Relaxed structures: Mg2ZnAs2

A uniaxial stress strained Mg2ZnAs2 along [001]. Positive strain is tensile. Indices refer to the conventional cell of the ordered crystal (Ibam). The atoms and the rest of the lattice relaxed, so that the only stress is the imposed one.

Mg2ZnAs2 (Ibam), relaxed in TM (VASP):
{"group": "Ibam", "cell": {"a": 6.407, "b": 10.956, "c": 5.464}, "sites": [["As", "8j", 0.2399, 0.1341, 0.5], ["Mg", "8j", 0.157, 0.3743, 0.5], ["Zn", "4a", 0, 0, 0.25]]}

Mg2ZnAs2 (Ibam), -3% uniaxial strain along [001], relaxed in r2SCAN (VASP):
{"group": "Ibam", "cell": {"a": 6.491, "b": 11.253, "c": 5.364}, "sites": [["As", "8j", 0.241, 0.131, 0.5], ["Mg", "8j", 0.1538, 0.3654, 0.5], ["Zn", "4a", 0, 0, 0.25]]}

Mg2ZnAs2 (Ibam), -3% uniaxial strain along [001], relaxed in PBEsol (VASP):
{"group": "Ibam", "cell": {"a": 6.478, "b": 11.196, "c": 5.342}, "sites": [["As", "8j", 0.2379, 0.1342, 0.5], ["Mg", "8j", 0.1537, 0.3708, 0.5], ["Zn", "4a", 0, 0, 0.25]]}

Mg2ZnAs2 (Ibam), -3% uniaxial strain along [001], relaxed in TM (VASP):
{"group": "Ibam", "cell": {"a": 6.442, "b": 11.143, "c": 5.3}, "sites": [["As", "8j", 0.2381, 0.1351, 0.5], ["Mg", "8j", 0.1546, 0.3736, 0.5], ["Zn", "4a", 0, 0, 0.25]]}

Mg2ZnAs2 (Ibam), -1.5% uniaxial strain along [001], relaxed in r2SCAN (VASP):
{"group": "Ibam", "cell": {"a": 6.484, "b": 11.116, "c": 5.447}, "sites": [["As", "8j", 0.2419, 0.1306, 0.5], ["Mg", "8j", 0.1544, 0.3671, 0.5], ["Zn", "4a", 0, 0, 0.25]]}

Mg2ZnAs2 (Ibam), -1.5% uniaxial strain along [001], relaxed in PBEsol (VASP):
{"group": "Ibam", "cell": {"a": 6.461, "b": 11.086, "c": 5.425}, "sites": [["As", "8j", 0.2389, 0.1337, 0.5], ["Mg", "8j", 0.1548, 0.3716, 0.5], ["Zn", "4a", 0, 0, 0.25]]}

Mg2ZnAs2 (Ibam), -1.5% uniaxial strain along [001], relaxed in TM (VASP):
{"group": "Ibam", "cell": {"a": 6.428, "b": 11.031, "c": 5.382}, "sites": [["As", "8j", 0.2392, 0.1346, 0.5], ["Mg", "8j", 0.1558, 0.3742, 0.5], ["Zn", "4a", 0, 0, 0.25]]}

Mg2ZnAs2 (Ibam), +1.5% uniaxial strain along [001], relaxed in r2SCAN (VASP):
{"group": "Ibam", "cell": {"a": 6.471, "b": 10.881, "c": 5.613}, "sites": [["As", "8j", 0.2428, 0.1295, 0.5], ["Mg", "8j", 0.155, 0.3691, 0.5], ["Zn", "4a", 0, 0, 0.25]]}

Mg2ZnAs2 (Ibam), +1.5% uniaxial strain along [001], relaxed in PBEsol (VASP):
{"group": "Ibam", "cell": {"a": 6.431, "b": 10.895, "c": 5.59}, "sites": [["As", "8j", 0.2399, 0.1326, 0.5], ["Mg", "8j", 0.1563, 0.3726, 0.5], ["Zn", "4a", 0, 0, 0.25]]}

Mg2ZnAs2 (Ibam), +1.5% uniaxial strain along [001], relaxed in TM (VASP):
{"group": "Ibam", "cell": {"a": 6.39, "b": 10.873, "c": 5.546}, "sites": [["As", "8j", 0.2404, 0.1335, 0.5], ["Mg", "8j", 0.1578, 0.3746, 0.5], ["Zn", "4a", 0, 0, 0.25]]}

Mg2ZnAs2 (Ibam), +3% uniaxial strain along [001], relaxed in r2SCAN (VASP):
{"group": "Ibam", "cell": {"a": 6.466, "b": 10.781, "c": 5.696}, "sites": [["As", "8j", 0.243, 0.1288, 0.5], ["Mg", "8j", 0.1549, 0.3697, 0.5], ["Zn", "4a", 0, 0, 0.25]]}

Mg2ZnAs2 (Ibam), +3% uniaxial strain along [001], relaxed in PBEsol (VASP):
{"group": "Ibam", "cell": {"a": 6.416, "b": 10.815, "c": 5.673}, "sites": [["As", "8j", 0.24, 0.132, 0.5], ["Mg", "8j", 0.1567, 0.3729, 0.5], ["Zn", "4a", 0, 0, 0.25]]}

Mg2ZnAs2 (Ibam), +3% uniaxial strain along [001], relaxed in TM (VASP):
{"group": "Ibam", "cell": {"a": 6.374, "b": 10.802, "c": 5.628}, "sites": [["As", "8j", 0.2406, 0.133, 0.5], ["Mg", "8j", 0.1584, 0.3747, 0.5], ["Zn", "4a", 0, 0, 0.25]]}

Mg2ZnAs2 (Ibam), +3% uniaxial strain along [001], other dimensions held, relaxed in r2SCAN (VASP):
{"group": "Ibam", "cell": {"a": 6.478, "b": 10.99, "c": 5.696}, "sites": [["As", "8j", 0.2422, 0.1286, 0.5], ["Mg", "8j", 0.155, 0.3677, 0.5], ["Zn", "4a", 0, 0, 0.25]]}

Mg2ZnAs2 (Ibam), +3% uniaxial strain along [001], other dimensions held, relaxed in PBEsol (VASP):
{"group": "Ibam", "cell": {"a": 6.448, "b": 10.983, "c": 5.673}, "sites": [["As", "8j", 0.2395, 0.1314, 0.5], ["Mg", "8j", 0.1565, 0.3713, 0.5], ["Zn", "4a", 0, 0, 0.25]]}

Mg2ZnAs2 (Ibam), +3% uniaxial strain along [001], other dimensions held, relaxed in TM (VASP):
{"group": "Ibam", "cell": {"a": 6.407, "b": 10.955, "c": 5.628}, "sites": [["As", "8j", 0.2401, 0.1324, 0.5], ["Mg", "8j", 0.1582, 0.3734, 0.5], ["Zn", "4a", 0, 0, 0.25]]}
